Relaxed crystal structures

MnGe2Se4 (C2/m), relaxed in r2SCAN+rVV10:
{"group": "C2/m", "cell": {"a": 15.424, "b": 3.722, "c": 6.62, "beta": 114.68}, "sites": [["Mn", "2a", 0, 0, 0], ["Ge", "4i", 0.5848, 0, 0.6093], ["Se", "4i", 0.6224, 0, 0.9842], ["Se", "4i", 0.1422, 0, 0.465]]}
